Relaxed surfaces of WTi5O13 (P2/m)

Miller indices refer to the conventional cell with roughly a = 12.5 Å, b = 3.8 Å, c = 10.2 Å, beta = 100.9°. A slab's termination, or an adsorbate's site, needn't be the most stable one. Unless it was free, the lattice is the bulk crystal's, which may come from another functional.

A (001) slab with H2O added as an adsorbate (2 H, 53 O, 20 Ti and 4 W atoms), relaxed in r2SCAN with the first 28 atoms held:
79
Lattice="7.5363 0 0 0 12.4083 0 0 0 23.0703" pbc="T T F"
O 0.019 8.085 6.166
O 3.787 8.086 6.167
O 1.901 1.883 6.27
O 5.67 1.882 6.269
O 0.016 4.208 6.271
O 3.785 4.208 6.271
O 1.901 5.861 6.281
O 5.669 5.862 6.284
O 1.901 10.31 6.284
O 5.669 10.311 6.282
O 0.018 11.963 6.274
O 3.785 11.964 6.271
Ti 0.023 6.274 6.59
Ti 3.791 6.273 6.591
Ti 0.023 9.901 6.592
Ti 3.792 9.899 6.591
Ti 1.903 0.059 6.657
Ti 5.67 0.058 6.656
Ti 1.899 3.706 6.655
Ti 5.668 3.705 6.655
O 1.901 3.792 8.406
O 5.668 3.791 8.406
O 0.01 6.301 8.422
O 3.772 6.299 8.421
O 0.009 9.871 8.421
O 3.781 9.873 8.421
O 1.906 12.382 8.406
O 5.669 12.382 8.405
Ti 1.84 0.123 10.28
Ti 5.612 0.118 10.283
O 1.743 1.883 10.297
O 5.498 1.879 10.281
Ti 1.844 3.649 10.313
Ti 5.607 3.642 10.278
O 3.749 4.275 10.296
O 7.521 4.274 10.284
O 1.85 5.999 10.293
O 5.617 5.987 10.276
W 3.653 6.218 10.283
W 7.418 6.211 10.28
O 3.783 8.086 10.278
O 7.528 8.085 10.282
W 3.658 9.956 10.284
W 7.426 9.952 10.285
O 1.855 10.166 10.28
O 5.624 10.18 10.289
O 3.756 11.895 10.285
O 7.523 11.897 10.282
O 3.785 6.313 12.143
O 7.531 6.305 12.143
O 0.015 9.868 12.149
O 3.779 9.865 12.148
O 1.881 3.787 12.193
O 5.683 3.784 12.154
O 1.905 12.352 12.154
O 5.674 12.386 12.166
Ti 1.906 0.028 13.901
Ti 5.674 0.056 13.914
Ti 5.665 3.705 13.901
Ti 1.92 3.704 13.973
Ti 0.018 6.275 13.968
Ti 3.789 6.277 13.971
Ti 0.024 9.891 13.977
Ti 3.798 9.893 13.977
O 1.919 1.843 14.292
O 5.676 1.88 14.317
O 3.801 4.209 14.262
O 7.522 4.221 14.319
O 1.896 5.873 14.256
O 5.662 5.876 14.284
O 1.904 10.305 14.291
O 5.673 10.305 14.287
O 0.019 11.957 14.305
O 3.793 11.955 14.304
O 0.018 8.085 14.41
O 3.788 8.088 14.41
H 0.835 3.731 16.329
O 1.801 3.69 16.296
H 2.012 2.756 16.421

A (001) slab with H2O added as an adsorbate (2 H, 53 O, 20 Ti and 4 W atoms), relaxed in r2SCAN with the first 28 atoms held:
79
Lattice="7.5363 0 0 0 12.4083 0 0 0 23.0703" pbc="T T F"
O 0.019 8.085 6.166
O 3.787 8.086 6.167
O 1.901 1.883 6.27
O 5.67 1.882 6.269
O 0.016 4.208 6.271
O 3.785 4.208 6.271
O 1.901 5.861 6.281
O 5.669 5.862 6.284
O 1.901 10.31 6.284
O 5.669 10.311 6.282
O 0.018 11.963 6.274
O 3.785 11.964 6.271
Ti 0.023 6.274 6.59
Ti 3.791 6.273 6.591
Ti 0.023 9.901 6.592
Ti 3.792 9.899 6.591
Ti 1.903 0.059 6.657
Ti 5.67 0.058 6.656
Ti 1.899 3.706 6.655
Ti 5.668 3.705 6.655
O 1.901 3.792 8.406
O 5.668 3.791 8.406
O 0.01 6.301 8.422
O 3.772 6.299 8.421
O 0.009 9.871 8.421
O 3.781 9.873 8.421
O 1.906 12.382 8.406
O 5.669 12.382 8.405
Ti 1.844 0.122 10.277
Ti 5.599 0.127 10.279
O 1.736 1.884 10.283
O 5.481 1.888 10.279
Ti 1.837 3.646 10.282
Ti 5.605 3.649 10.281
O 3.748 4.274 10.282
O 7.52 4.277 10.286
O 1.849 6.004 10.287
O 5.618 5.989 10.282
W 3.65 6.219 10.278
W 7.418 6.224 10.281
O 3.783 8.083 10.291
O 7.518 8.087 10.284
W 3.656 9.955 10.316
W 7.425 9.968 10.277
O 1.852 10.176 10.272
O 5.622 10.183 10.301
O 3.751 11.904 10.292
O 7.52 11.9 10.276
O 3.78 6.283 12.142
O 0.038 9.866 12.142
O 1.901 3.788 12.166
O 5.672 3.789 12.165
O 0.008 6.302 12.151
O 3.749 9.881 12.162
O 1.879 12.381 12.158
O 5.688 12.401 12.157
Ti 1.886 0.059 13.902
Ti 5.668 0.073 13.903
Ti 1.898 3.699 13.912
Ti 5.673 3.707 13.911
Ti 3.795 6.246 13.962
Ti 0.028 6.268 13.974
Ti 0.041 9.894 13.96
Ti 3.835 9.912 14.063
O 5.673 10.299 14.248
O 1.893 1.878 14.306
O 5.67 1.886 14.308
O 0.021 4.205 14.3
O 3.787 4.196 14.3
O 5.675 5.848 14.296
O 1.902 5.854 14.297
O 1.867 10.334 14.319
O 3.78 11.973 14.265
O 7.535 11.971 14.301
O 3.801 8.048 14.383
O 0.028 8.084 14.418
O 3.667 9.892 16.315
H 3.736 8.936 16.439
H 2.721 10.081 16.37

A (001) slab with H2O added as an adsorbate (2 H, 53 O, 20 Ti and 4 W atoms), relaxed in r2SCAN with the first 28 atoms held:
79
Lattice="7.5363 0 0 0 12.4083 0 0 0 23.0703" pbc="T T F"
O 0.019 8.085 6.166
O 3.787 8.086 6.167
O 1.901 1.883 6.27
O 5.67 1.882 6.269
O 0.016 4.208 6.271
O 3.785 4.208 6.271
O 1.901 5.861 6.281
O 5.669 5.862 6.284
O 1.901 10.31 6.284
O 5.669 10.311 6.282
O 0.018 11.963 6.274
O 3.785 11.964 6.271
Ti 0.023 6.274 6.59
Ti 3.791 6.273 6.591
Ti 0.023 9.901 6.592
Ti 3.792 9.899 6.591
Ti 1.903 0.059 6.657
Ti 5.67 0.058 6.656
Ti 1.899 3.706 6.655
Ti 5.668 3.705 6.655
O 1.901 3.792 8.406
O 5.668 3.791 8.406
O 0.01 6.301 8.422
O 3.772 6.299 8.421
O 0.009 9.871 8.421
O 3.781 9.873 8.421
O 1.906 12.382 8.406
O 5.669 12.382 8.405
Ti 1.879 0.13 10.262
Ti 5.623 0.13 10.263
O 1.786 1.893 10.269
O 5.492 1.893 10.264
Ti 1.84 3.656 10.277
Ti 5.598 3.653 10.276
O 3.744 4.283 10.3
O 7.512 4.285 10.282
O 1.844 6 10.295
O 5.608 6.003 10.289
W 3.642 6.243 10.26
W 7.41 6.235 10.278
O 3.727 8.079 10.3
O 7.504 8.093 10.293
W 0.077 9.986 10.271
O 1.897 10.203 10.287
O 5.678 10.204 10.306
O 3.766 11.928 10.317
O 7.535 11.912 10.268
W 3.845 9.975 10.395
O 1.852 0.011 12.156
O 5.734 0.031 12.156
O 1.875 3.772 12.17
O 5.69 3.767 12.169
O 0.006 6.294 12.157
O 3.784 6.29 12.162
O 0.026 9.869 12.152
O 3.771 9.871 12.177
Ti 1.849 0.084 13.889
Ti 5.723 0.091 13.89
Ti 1.865 3.683 13.91
Ti 5.711 3.686 13.909
Ti 3.79 6.09 13.931
Ti 0.022 6.264 13.971
Ti 0.016 9.892 13.958
O 5.7 10.356 14.242
O 3.785 12.041 14.246
O 1.88 1.883 14.334
O 5.696 1.886 14.341
O 0.024 4.175 14.308
O 3.788 4.17 14.283
O 1.892 5.815 14.291
O 5.69 5.798 14.299
O 1.864 10.364 14.281
O 0.015 12.007 14.311
O 0.015 8.078 14.404
Ti 3.794 10.139 14.359
O 3.842 7.933 14.55
H 3.974 8.036 15.505
O 3.803 9.942 16.202
H 2.963 10.061 16.653

A (001) slab with NH3 added as an adsorbate (3 H, 1 N, 52 O, 20 Ti and 4 W atoms), relaxed in r2SCAN with the first 28 atoms held:
80
Lattice="7.5363 0 0 0 12.4083 0 0 0 23.0703" pbc="T T F"
O 0.019 8.085 6.166
O 3.787 8.086 6.167
O 1.901 1.883 6.27
O 5.67 1.882 6.269
O 0.016 4.208 6.271
O 3.785 4.208 6.271
O 1.901 5.861 6.281
O 5.669 5.862 6.284
O 1.901 10.31 6.284
O 5.669 10.311 6.282
O 0.018 11.963 6.274
O 3.785 11.964 6.271
Ti 0.023 6.274 6.59
Ti 3.791 6.273 6.591
Ti 0.023 9.901 6.592
Ti 3.792 9.899 6.591
Ti 1.903 0.059 6.657
Ti 5.67 0.058 6.656
Ti 1.899 3.706 6.655
Ti 5.668 3.705 6.655
O 1.901 3.792 8.406
O 5.668 3.791 8.406
O 0.01 6.301 8.422
O 3.772 6.299 8.421
O 0.009 9.871 8.421
O 3.781 9.873 8.421
O 1.906 12.382 8.406
O 5.669 12.382 8.405
Ti 1.842 0.126 10.275
Ti 5.615 0.116 10.279
O 1.755 1.879 10.311
O 5.512 1.877 10.281
Ti 5.61 3.642 10.273
Ti 1.852 3.652 10.34
O 3.758 4.281 10.292
O 7.52 4.278 10.288
O 1.853 6.002 10.291
O 5.62 5.993 10.279
W 3.653 6.221 10.278
W 7.419 6.208 10.277
O 3.794 8.087 10.277
O 7.531 8.086 10.28
W 7.425 9.949 10.283
W 3.657 9.958 10.281
O 1.854 10.158 10.28
O 5.623 10.181 10.29
O 3.757 11.894 10.285
O 7.523 11.895 10.283
O 0.006 6.318 12.144
O 3.784 6.317 12.145
O 3.777 9.861 12.149
O 1.893 3.811 12.186
O 5.674 3.784 12.154
O 0.01 9.865 12.151
O 1.902 12.318 12.155
O 5.67 12.391 12.172
Ti 1.901 0.009 13.892
Ti 5.669 0.06 13.915
Ti 5.668 3.712 13.897
Ti 1.898 3.679 14.001
Ti 0.029 6.277 13.962
Ti 3.791 6.277 13.963
Ti 0.016 9.89 13.976
Ti 3.797 9.889 13.975
O 1.902 1.842 14.248
O 5.671 1.886 14.331
O -0.001 4.22 14.285
O 3.802 4.218 14.279
O 1.901 5.899 14.295
O 5.669 5.87 14.292
O 1.9 10.305 14.294
O 5.669 10.311 14.292
O 0.015 11.958 14.31
O 3.787 11.957 14.308
O 0.01 8.09 14.421
O 3.797 8.091 14.421
N 1.916 3.671 16.308
H 2.709 3.115 16.606
H 1.072 3.224 16.645
H 1.989 4.589 16.729

A (001) slab with NH3 added as an adsorbate (3 H, 1 N, 52 O, 20 Ti and 4 W atoms), relaxed in r2SCAN with the first 28 atoms held:
80
Lattice="7.5363 0 0 0 12.4083 0 0 0 23.0703" pbc="T T F"
O 0.019 8.085 6.166
O 3.787 8.086 6.167
O 1.901 1.883 6.27
O 5.67 1.882 6.269
O 0.016 4.208 6.271
O 3.785 4.208 6.271
O 1.901 5.861 6.281
O 5.669 5.862 6.284
O 1.901 10.31 6.284
O 5.669 10.311 6.282
O 0.018 11.963 6.274
O 3.785 11.964 6.271
Ti 0.023 6.274 6.59
Ti 3.791 6.273 6.591
Ti 0.023 9.901 6.592
Ti 3.792 9.899 6.591
Ti 1.903 0.059 6.657
Ti 5.67 0.058 6.656
Ti 1.899 3.706 6.655
Ti 5.668 3.705 6.655
O 1.901 3.792 8.406
O 5.668 3.791 8.406
O 0.01 6.301 8.422
O 3.772 6.299 8.421
O 0.009 9.871 8.421
O 3.781 9.873 8.421
O 1.906 12.382 8.406
O 5.669 12.382 8.405
Ti 1.837 0.116 10.282
Ti 5.614 0.117 10.283
O 1.729 1.877 10.281
O 5.514 1.878 10.281
Ti 1.837 3.64 10.273
Ti 5.616 3.642 10.273
O 3.752 4.269 10.283
O 7.522 4.258 10.286
O 1.858 5.988 10.289
O 5.619 5.979 10.284
W 3.664 6.206 10.274
W 7.43 6.205 10.331
O 3.779 8.084 10.282
O 7.53 8.09 10.299
W 3.656 9.949 10.282
W 7.423 9.945 10.276
O 1.854 10.17 10.282
O 5.622 10.176 10.29
O 3.754 11.891 10.289
O 7.522 11.899 10.281
O 3.779 6.311 12.146
O 0.019 9.907 12.146
O 1.913 3.779 12.158
O 5.658 3.779 12.16
O 0 6.278 12.156
O 3.775 9.863 12.155
O 1.908 12.386 12.168
O 5.667 12.388 12.169
Ti 1.911 0.065 13.914
Ti 5.662 0.066 13.914
Ti 1.899 3.701 13.899
Ti 5.669 3.702 13.901
Ti 3.792 6.271 13.958
Ti 0.025 9.945 13.958
Ti 3.792 9.898 13.976
Ti 0.025 6.29 14.11
O 1.914 1.882 14.318
O 5.659 1.882 14.32
O 0.018 4.17 14.299
O 3.785 4.209 14.309
O 1.912 5.855 14.279
O 5.658 5.852 14.283
O 1.906 10.322 14.306
O 5.667 10.321 14.3
O 0.019 11.978 14.304
O 3.787 11.966 14.307
O 0.021 8.126 14.364
O 3.788 8.085 14.435
N 0.017 6.254 16.352
H 0.031 5.306 16.71
H 6.721 6.723 16.687
H 0.829 6.751 16.695

A (001) slab (52 O, 20 Ti and 4 W atoms), relaxed in r2SCAN with the first 28 atoms held:
76
Lattice="7.5363 0 0 0 12.4083 0 0 0 23.0703" pbc="T T F"
O 0.019 8.085 6.166
O 3.787 8.086 6.167
O 1.901 1.883 6.27
O 5.67 1.882 6.269
O 0.016 4.208 6.271
O 3.785 4.208 6.271
O 1.901 5.861 6.281
O 5.669 5.862 6.284
O 1.901 10.31 6.284
O 5.669 10.311 6.282
O 0.018 11.963 6.274
O 3.785 11.964 6.271
Ti 0.023 6.274 6.59
Ti 3.791 6.273 6.591
Ti 0.023 9.901 6.592
Ti 3.792 9.899 6.591
Ti 1.903 0.059 6.657
Ti 5.67 0.058 6.656
Ti 1.899 3.706 6.655
Ti 5.668 3.705 6.655
O 1.901 3.792 8.406
O 5.668 3.791 8.406
O 0.01 6.301 8.422
O 3.772 6.299 8.421
O 0.009 9.871 8.421
O 3.781 9.873 8.421
O 1.906 12.382 8.406
O 5.669 12.382 8.405
Ti 1.844 0.122 10.285
Ti 5.613 0.122 10.285
O 1.741 1.883 10.285
O 5.51 1.883 10.285
Ti 1.843 3.646 10.284
Ti 5.611 3.646 10.283
O 3.753 4.275 10.285
O 7.522 4.274 10.285
O 1.853 5.996 10.287
O 5.621 5.994 10.282
W 3.655 6.218 10.284
W 7.423 6.216 10.284
O 0.004 8.086 10.285
O 3.778 8.086 10.283
W 3.658 9.957 10.284
W 7.426 9.956 10.285
O 1.855 10.174 10.282
O 5.623 10.176 10.287
O 3.756 11.897 10.286
O 7.524 11.898 10.283
O 0.007 6.301 12.148
O 3.778 6.302 12.148
O 0.012 9.872 12.148
O 3.777 9.87 12.148
O 1.9 3.792 12.164
O 5.669 3.792 12.164
O 1.903 12.38 12.164
O 5.671 12.38 12.164
Ti 1.902 0.058 13.914
Ti 5.669 0.059 13.914
Ti 1.899 3.707 13.913
Ti 5.667 3.707 13.913
Ti 0.024 6.274 13.978
Ti 3.793 6.273 13.978
Ti 0.024 9.9 13.979
Ti 3.791 9.899 13.978
O 1.901 1.882 14.3
O 5.669 1.882 14.3
O 0.016 4.209 14.298
O 3.784 4.21 14.298
O 1.9 5.862 14.287
O 5.668 5.862 14.288
O 1.901 10.311 14.289
O 5.669 10.31 14.287
O 0.017 11.964 14.298
O 3.786 11.964 14.298
O 0.019 8.087 14.404
O 3.787 8.087 14.404
